Relaxed crystal structures

TiRu2O6 (P42/mnm), relaxed in r2SCAN+U:
{"group": "P4_2/mnm", "cell": {"a": 4.571, "c": 9.109}, "sites": [["Ti", "2a", 0, 0, 0], ["Ru", "4e", 0, 0, 0.3312], ["O", "4f", 0.3051, 0.3051, 0], ["O", "8j", 0.301, 0.301, 0.337]]}

TiRu2O6 (P42/mnm), no spin, relaxed in r2SCAN+U:
{"group": "P4_2/mnm", "cell": {"a": 4.569, "c": 9.024}, "sites": [["Ti", "2a", 0, 0, 0], ["Ru", "4e", 0, 0, 0.3295], ["O", "4f", 0.3043, 0.3043, 0], ["O", "8j", 0.2985, 0.2985, 0.3348]]}

TiTc2O6 (Pbcn), relaxed in r2SCAN+U:
{"group": "Pbcn", "cell": {"a": 13.648, "b": 5.596, "c": 5.052}, "sites": [["Ti", "4c", 0, 0.1465, 0.25], ["Tc", "8d", 0.1655, 0.6442, 0.2556], ["O", "8d", 0.0877, 0.3762, 0.4155], ["O", "8d", 0.4246, 0.3822, 0.4237], ["O", "8d", 0.755, 0.378, 0.4174]]}

TiTc2O6 (Pbcn), no spin, relaxed in r2SCAN+U:
{"group": "Pbcn", "cell": {"a": 13.959, "b": 5.609, "c": 4.736}, "sites": [["Ti", "4c", 0, 0.1349, 0.25], ["Tc", "8d", 0.1665, 0.6093, 0.2634], ["O", "8d", 0.0819, 0.3662, 0.4266], ["O", "8d", 0.4215, 0.3692, 0.4196], ["O", "8d", 0.7499, 0.3561, 0.3938]]}

TiRuOsO6 (P42nm), relaxed in r2SCAN+U:
{"group": "P4_2nm", "cell": {"a": 4.586, "c": 9.116}, "sites": [["Ti", "2a", 0, 0, 0], ["Ru", "2a", 0, 0, 0.3337], ["Os", "2a", 0, 0, 0.6731], ["O", "4c", 0.3053, 0.3053, 0.0047], ["O", "4c", 0.3009, 0.3009, 0.3404], ["O", "4c", 0.2985, 0.2985, 0.6665]]}

AlTiReO6 (Cmmm), relaxed in r2SCAN+U:
{"group": "Cmmm", "cell": {"a": 6.576, "b": 6.409, "c": 8.566}, "sites": [["Al", "2a", 0, 0, 0], ["Al", "2c", 0.5, 0, 0.5], ["Ti", "4k", 0, 0, 0.336], ["Re", "4l", 0, 0.5, 0.1501], ["O", "4g", 0.2744, 0, 0], ["O", "8o", 0.3075, 0, 0.3283], ["O", "8n", 0, 0.2009, 0.1583], ["O", "4j", 0, 0.1993, 0.5]]}

TiRuIrO6 (P42nm), relaxed in r2SCAN+U:
{"group": "P4_2nm", "cell": {"a": 4.561, "c": 9.172}, "sites": [["Ti", "2a", 0, 0, 0], ["Ru", "2a", 0, 0, 0.3301], ["Ir", "2a", 0, 0, 0.6678], ["O", "4c", 0.3053, 0.3053, -0.0006], ["O", "4c", 0.3019, 0.3019, 0.3364], ["O", "4c", 0.3021, 0.3021, 0.6623]]}

TiIrSiO6 (P42nm), relaxed in r2SCAN+U:
{"group": "P4_2nm", "cell": {"a": 4.482, "c": 8.619}, "sites": [["Ti", "2a", 0, 0, 0], ["Si", "2a", 0, 0, 0.3432], ["Ir", "2a", 0, 0, 0.6818], ["O", "4c", 0.3113, 0.3113, -0.0027], ["O", "4c", 0.2795, 0.2795, 0.3503], ["O", "4c", 0.3135, 0.3135, 0.6877]]}

Ti2RuIr2SiO12 (Cmmm), relaxed in r2SCAN+U:
{"group": "Cmmm", "cell": {"a": 6.387, "b": 6.337, "c": 8.988}, "sites": [["Si", "2a", 0, 0, 0], ["Ru", "2c", 0.5, 0, 0.5], ["Ir", "4k", 0, 0, 0.3257], ["Ti", "4l", 0, 0.5, 0.1587], ["O", "4g", 0.2924, 0, 0], ["O", "8o", 0.3052, 0, 0.3246], ["O", "8n", 0, 0.1868, 0.1467], ["O", "4j", 0, 0.1924, 0.5]]}

MnTiIrO6 (P42nm), relaxed in r2SCAN+U:
{"group": "P4_2nm", "cell": {"a": 4.529, "c": 8.94}, "sites": [["Ti", "2a", 0, 0, 0], ["Mn", "2a", 0, 0, 0.3387], ["Ir", "2a", 0, 0, 0.6755], ["O", "4c", 0.3059, 0.3059, 0.0021], ["O", "4c", 0.2955, 0.2955, 0.3447], ["O", "4c", 0.3056, 0.3056, 0.6748]]}

Ti3Ru2Ir3Si2O20 (Cmmm), relaxed in r2SCAN+U:
{"group": "Cmmm", "cell": {"a": 6.324, "b": 6.336, "c": 14.93}, "sites": [["Ti", "2a", 0, 0, 0], ["Ti", "4k", 0, 0, 0.1894], ["Ru", "4k", 0, 0, 0.3952], ["Si", "4l", 0, 0.5, 0.0912], ["Ir", "4l", 0, 0.5, 0.2891], ["Ir", "2c", 0.5, 0, 0.5], ["O", "4g", 0.3187, 0, 0], ["O", "8n", 0, 0.2088, 0.0941], ["O", "8o", 0.3126, 0, 0.1808], ["O", "8n", 0, 0.1947, 0.2895], ["O", "8o", 0.3069, 0, 0.3944], ["O", "4j", 0, 0.1917, 0.5]]}

Ti3Ru2Ir3Si2O20 (Cmm2), relaxed in r2SCAN+U:
{"group": "Cmm2", "cell": {"a": 6.336, "b": 6.327, "c": 14.892}, "sites": [["Si", "2a", 0, 0, 0], ["Ti", "2a", 0, 0, 0.191], ["Ti", "2a", 0, 0, 0.3824], ["Ru", "2a", 0, 0, 0.5904], ["Ru", "2a", 0, 0, 0.8014], ["Ti", "2b", 0, 0.5, 0.0917], ["Si", "2b", 0, 0.5, 0.2861], ["Ir", "2b", 0, 0.5, 0.4844], ["Ir", "2b", 0, 0.5, 0.6956], ["Ir", "2b", 0, 0.5, 0.9052], ["O", "4d", 0.2801, 0, 0.0028], ["O", "4e", 0, 0.1884, 0.0873], ["O", "4d", 0.313, 0, 0.1988], ["O", "4e", 0, 0.2083, 0.2872], ["O", "4d", 0.3131, 0, 0.3766], ["O", "4e", 0, 0.1947, 0.4843], ["O", "4d", 0.3069, 0, 0.59], ["O", "4e", 0, 0.1911, 0.6954], ["O", "4d", 0.3053, 0, 0.801], ["O", "4e", 0, 0.1871, 0.9081]]}
